Relaxed structures: amorphous Co59Fe27B14

A learned potential made each cell by melting and quenching, and DFT then relaxed it at 0 K.

A cell of the glass, with its volume free (B14Co58Fe27), relaxed in r2SCAN:
99
Lattice="10.1198 0 0 0 10.1198 0 0 0 10.1198" pbc="T T T"
Co 1.655 9.059 0.028
Fe 9.82 4.886 0.147
Co 5.839 6.778 0.101
Co 1.07 6.81 0.238
Fe 3.356 0.992 0.256
B 1.872 5.033 0.547
Fe 5.877 1.915 0.673
Co 1.671 3.009 0.662
B 5.21 10.034 0.723
Fe 9.291 2.052 0.921
Fe 5.629 4.363 1.117
B 7.852 8.238 1.146
B 3.909 2.635 1.325
Co 7.424 0.206 1.542
Co 1.094 0.661 1.453
Co 3.284 6.971 1.523
Co 3.232 4.462 1.829
Co 8.224 4.468 1.816
Fe 9.241 6.729 1.912
Fe 3.152 9.437 1.954
Co 6.944 6.336 2.06
Co 9.596 9.203 2.216
Co 0.745 4.878 2.294
Fe 5.462 8.395 2.258
B 0.766 2.579 2.367
Fe 7.305 2.402 2.615
Fe 5.137 0.781 2.674
Fe 1.311 7.445 2.681
Co 2.639 1.907 2.796
Co 4.83 3.116 3.013
B 9.361 3.237 2.975
Co 4.878 5.937 2.955
Co 7.66 8.344 3.188
Co 9.607 1.212 3.314
Co 1.337 9.666 3.691
B 2.916 3.696 3.787
Fe 6.653 4.352 3.839
Fe 2.685 5.689 3.917
Co 3.393 7.992 3.927
Fe 7.495 0.331 4.041
Fe 8.961 5.04 3.994
Co 0.887 3.402 4.239
Co 3.61 0.136 4.336
Co 9.551 7.61 4.265
Fe 6.943 6.623 4.528
Co 5.777 1.815 4.769
B 1.469 7.719 4.782
Co 5.647 9.069 4.76
Co 8.402 2.579 4.928
Co 4.531 4.289 5.088
Co 3.399 2.296 5.159
Fe 0.641 5.773 5.188
Co 4.638 6.539 5.268
Fe 9.586 9.901 5.369
Fe 1.278 1.441 5.593
B 6.512 3.417 5.725
B 7.913 4.462 5.766
Co 7.779 8.516 5.795
Co 2.022 9.286 5.958
Co 2.139 4.062 6.149
Co 8.619 6.29 6.224
Fe 2.552 6.589 6.309
B 6.042 7.477 6.3
Co 7.163 0.828 6.445
Co 9.813 3.929 6.444
Co 4.033 8.504 6.449
Co 4.483 0.651 6.465
Co 6.263 5.305 6.569
Co 0.236 7.851 6.586
Co 5.158 2.844 7.082
Fe 9.405 1.412 7.199
B 1.031 2.689 7.363
Co 7.564 3.087 7.421
Co 3.877 4.826 7.412
Co 6.006 9.217 7.49
Co 2.936 2.115 7.657
Co 0.719 9.744 7.835
Co 4.767 6.925 7.92
Co 8.53 9.161 7.896
Co 0.344 5.99 8.001
Co 7.121 7.185 8.034
Co 3.063 9.895 8.202
Fe 8.278 5.157 8.3
Co 2.314 7.65 8.329
Fe 1.816 4.236 8.607
Co 5.164 0.847 8.808
B 6.132 2.651 8.821
Co 9.679 3.123 8.804
Co 5.919 4.773 8.839
B 0.227 7.993 8.81
Fe 7.774 1.15 9.09
Fe 1.15 1.421 9.172
Fe 4.061 3.234 9.445
Fe 3.566 5.842 9.632
Co 8.71 7.225 9.718
Co 6.698 8.991 9.752
Co 4.197 8.555 9.874
Co 7.592 3.505 9.989
Co 9.36 9.667 10.055

A cell of the glass, with its volume free (B14Co60Fe27), relaxed in r2SCAN:
101
Lattice="10.1819 0 0 0 10.1819 0 0 0 10.1819" pbc="T T T"
Fe 2.585 5.783 0.077
Fe 6.363 4.152 0.646
Co 0.632 7.241 0.617
Fe 9.833 9.444 0.628
Co 4.406 7.801 0.815
Co 2.299 9.415 0.781
Co 4.706 0.077 0.889
Fe 10.05 3.045 0.878
Co 6.312 1.687 1.008
Co 7.473 9.637 1.064
Co 4.112 2.726 1.259
Co 8.747 5.372 1.411
Co 0.91 1.048 1.502
Co 4.621 5.482 1.592
Fe 6.687 7.049 1.596
Co 1.104 5.019 1.676
B 2.934 1.084 1.764
B 9.006 1.209 1.751
B 2.997 4.398 1.811
Fe 2.594 7.044 2.127
Fe 7.973 3.16 2.161
Co 8.888 7.867 2.166
B 5.831 2.964 2.476
Co 1.923 2.916 2.601
B 9.933 4.062 2.712
Co 1.027 8.687 2.686
Co 5.855 9.014 2.726
Co 3.584 9.237 2.818
Fe 7.301 0.988 3.082
Fe 6.374 4.969 3.15
Co 9.433 9.984 3.088
Fe 4.605 1.223 3.195
Fe 0.18 6.303 3.352
Co 9.849 2.161 3.458
Co 4.15 3.602 3.492
Co 4.75 6.902 3.534
Co 1.832 0.588 3.55
Co 2.764 5.43 3.828
Co 7.826 6.665 3.808
Co 8.553 4.379 4.136
B 2.812 2.296 4.289
Co 7.532 8.97 4.272
Co 2.447 7.952 4.433
B 8.165 2.353 4.535
Co 6.339 2.936 4.475
Fe 0.817 4.215 4.581
Co 9.776 8.119 4.642
Co 6.017 0.439 4.98
Co 4.908 8.582 5.106
Co 3.359 0.118 5.164
Co 8.879 0.542 5.204
Co 5.018 4.725 5.296
Co 6.369 6.611 5.548
Co 1.38 1.815 5.591
Co 4.339 2.177 5.636
Co 1.005 9.54 5.736
Co 2.719 3.97 5.833
Fe 9.075 5.991 5.824
B 8.096 7.881 5.789
Fe 1.347 6.442 5.858
Fe 9.531 2.932 6.003
Co 3.743 6.456 6.051
Fe 7.23 1.841 6.477
Co 7.475 4.359 6.467
B 5.75 3.292 6.626
Co 7.312 9.551 6.817
Fe 2.864 8.477 6.866
Fe 4.863 0.165 7.103
Co 9.673 8.231 7.146
Co 0.269 4.783 7.199
Co 9.884 0.699 7.286
Co 5.36 7.947 7.312
Fe 2.327 0.646 7.437
Fe 5.526 5.237 7.595
Fe 7.536 7.148 7.677
Fe 4.079 2.711 7.871
Co 1.353 2.764 7.863
Fe 2.627 4.837 7.951
B 8.021 1.162 8.189
B 9.55 6.451 8.15
Co 9.133 2.962 8.338
Co 1.38 6.84 8.299
Co 6.596 2.999 8.624
Fe 3.964 6.855 8.694
Co 1.109 9.157 8.702
Fe 8.036 5.123 8.826
Co 8.502 9.5 8.894
Co 6.182 0.612 9.016
Co 3.846 9.254 8.981
Co 0.529 1.171 9.435
Co 4.379 4.354 9.533
Co 6.211 8.537 9.482
Fe 3.065 1.223 9.641
Co 0.18 5.035 9.562
B 5.025 2.307 9.742
Co 6.096 6.225 9.659
B 2.447 7.819 9.808
Co 8.549 7.315 9.949
Co 8.319 1.53 10.113
Fe 2.082 3.372 10.162
B 8.269 3.612 10.158

A cell of the glass, with its volume free (B14Co58Fe27), relaxed in r2SCAN:
99
Lattice="10.1102 0 0 0 10.1102 0 0 0 10.1102" pbc="T T T"
B 5.767 1.551 0.573
Co 5.974 3.591 0.635
Fe 0.742 7.227 0.645
Fe 3.716 0.678 0.82
Co 1.652 2.175 0.965
B 2.782 7.006 1.038
Co 1.355 9.816 1.024
Co 2.158 4.855 1.093
Fe 6.443 7.858 1.077
Fe 8.954 8.623 1.095
Fe 9.512 0.982 1.248
Co 3.858 3.204 1.168
Co 7.201 0.375 1.297
Co 10.063 3.825 1.297
Co 4.47 5.787 1.263
Co 8.791 6.016 1.446
Co 4.045 8.447 1.544
Co 7.822 2.663 1.64
Co 6.61 5.482 2.135
B 5.583 9.625 2.296
Co 5.459 1.713 2.542
B 3.416 1.867 2.591
B 9.864 7.436 2.555
Co 1.683 8.176 2.667
B 6.364 3.592 2.781
Fe 2.016 3.434 2.983
Co 7.384 8.92 2.989
Co 1.744 0.832 3.121
Fe 0.535 5.539 3.096
Fe 2.972 6.22 3.109
Co 9.755 9.549 3.09
Co 9.984 2.347 3.157
Co 4.475 4.081 3.417
Fe 8.351 4.109 3.48
Co 5.233 7.587 3.478
Fe 3.734 9.788 3.493
Co 7.952 1.132 3.553
Fe 8.074 6.82 3.621
B 1.437 9.373 4.362
Co 5.921 0.024 4.46
B 0.441 3.902 4.496
Co 6.217 5.3 4.454
Co 3.83 2.013 4.559
Fe 0.069 7.692 4.633
Fe 6.427 2.692 4.68
B 6.659 8.136 4.711
Co 2.822 8.019 4.866
Fe 2.692 4.336 5.032
Fe 10.028 0.645 5.083
Co 1.508 2.291 5.131
Co 9.322 5.384 5.141
Co 8.267 9.219 5.226
Co 4.181 6.142 5.285
Co 8.992 2.743 5.529
B 7.581 1.007 5.551
Co 1.472 6.328 5.924
Fe 2.705 0.187 5.959
Fe 4.929 8.422 6.012
Co 7.326 6.984 6.162
Co 4.92 3.78 6.251
Co 7.39 4.546 6.259
Fe 5.028 1.136 6.361
Co 0.733 9.019 6.428
Co 0.798 4.005 6.61
Co 6.962 2.271 6.996
Co 6.698 9.746 7.055
Fe 3.063 2.525 7.175
Co 0.756 1.641 7.282
Fe 3.092 5.101 7.268
Fe 5.439 5.97 7.302
Co 9.338 5.979 7.288
Co 3.054 7.607 7.283
Fe 8.781 0.761 7.384
Co 8.769 8.355 7.424
B 1.134 5.55 7.847
Co 8.918 3.553 7.852
B 2.041 9.357 7.879
B 7.51 5.71 8.032
Co 4.117 9.776 7.978
Co 0.783 7.526 8.286
Co 6.401 3.943 8.383
Co 6.464 7.86 8.366
Fe 4.979 1.937 8.807
Fe 1.558 3.655 8.906
Co 2.201 0.954 8.972
Co 0.177 9.674 9.017
Co 4.186 4.358 9.145
Co 2.462 6.122 9.292
Co 7.939 9.589 9.333
Co 7.405 1.819 9.356
Fe 8.539 7.072 9.388
Fe 4.476 7.304 9.435
Co 9.847 2.185 9.458
B 3.163 2.561 9.543
Co 0.05 5.311 9.542
Co 2.557 8.608 9.65
Fe 6.375 5.814 9.806
Co 5.562 9.727 9.795
Co 8.169 4.261 9.999

A cell of the glass, with its volume free (B14Co60Fe27), relaxed in r2SCAN:
101
Lattice="10.1703 0 0 0 10.1703 0 0 0 10.1703" pbc="T T T"
Co 0.497 3.257 0.075
Fe 2.718 7.015 0.187
Co 8.888 9.559 0.259
B 5.389 0.703 0.477
Co 4.931 7.231 0.736
Co 7.098 6.289 0.814
Fe 2.762 3.423 1.128
Co 0.837 1.033 1.267
Fe 5.678 2.692 1.31
Co 1.108 5.265 1.341
Co 3.419 1.139 1.42
Co 8.714 2.115 1.518
Co 2.345 9.076 1.495
Co 8.534 4.367 1.636
Co 9.299 6.679 1.722
Co 4.905 9.332 1.844
Co 6.955 0.431 1.917
Co 5.664 4.997 1.954
B 8.932 0.227 2.14
Fe 7.528 8.259 2.139
Co 3.449 5.601 2.178
Co 0.121 8.957 2.187
B 3.52 7.665 2.273
Co 0.63 3.235 2.445
Co 1.538 7.12 2.824
B 1.673 0.154 2.965
Co 4.981 1.34 3.152
Co 5.347 7.388 3.16
Co 2.44 2.043 3.362
Co 6.52 3.359 3.401
Fe 7.649 5.71 3.388
Co 10.137 1.156 3.498
Co 4.188 3.599 3.546
Co 0.059 5.244 3.555
Fe 3.425 9.438 3.68
Fe 8.806 3.42 3.849
Co 9.43 7.351 3.925
Co 8.62 9.458 3.926
Co 7.642 1.428 3.985
Co 6.137 9.65 4.025
Co 2.248 4.789 4.183
Co 5.508 5.418 4.381
Fe 3.346 6.99 4.427
Co 0.932 8.974 4.509
Fe 7.139 7.623 4.753
B 5.617 2.156 4.864
Fe 0.774 3.03 4.971
B 4.773 8.49 5.005
Co 1.867 0.706 5.263
Co 4.431 0.559 5.407
Co 1.112 6.788 5.424
Co 9.44 0.675 5.682
Co 3.003 2.694 5.708
Co 9.025 5.436 5.652
Fe 6.635 3.787 5.754
B 6.996 5.799 5.754
B 7.745 9.502 5.751
Fe 3.956 4.742 6.026
Co 8.841 3.043 6.111
Co 6.944 1.182 6.206
Fe 9.534 8.322 6.236
Co 2.931 8.771 6.183
Fe 5.129 6.844 6.37
Co 5.932 9.144 6.447
B 2.911 6.659 6.466
Co 1.508 4.82 6.7
Co 5.034 2.364 6.918
Co 7.584 7.325 6.983
Co 1.024 2.243 7.258
Co 3.277 0.886 7.435
B 9.114 1.529 7.403
Fe 0.791 10.054 7.356
Co 7.699 5.04 7.687
Co 9.801 6.352 7.73
Co 5.445 4.352 7.937
Fe 1.598 7.557 7.912
Fe 8.099 9.843 7.903
Co 7.418 2.584 8.068
Co 9.74 3.851 8.088
Fe 2.974 3.493 8.172
Co 3.501 5.903 8.208
Fe 4.269 8.173 8.228
B 6.415 8.397 8.186
B 2.552 9.386 8.208
Co 5.659 0.379 8.343
B 9.815 8.534 8.437
Co 5.939 6.501 8.842
Co 1.424 5.216 9.152
Fe 9.643 1.34 9.313
Fe 8.181 7.523 9.292
Fe 2.104 1.468 9.42
Co 4.594 2.263 9.41
Fe 1.147 9.448 9.735
B 8.606 3.173 9.827
Co 9.14 5.285 9.833
Fe 3.773 9.795 9.832
Co 7.204 1.362 9.932
Co 6.798 4.097 9.915
Fe 4.414 4.848 10.112
Fe 0.35 7.297 10.083
Fe 6.379 9.011 10.12
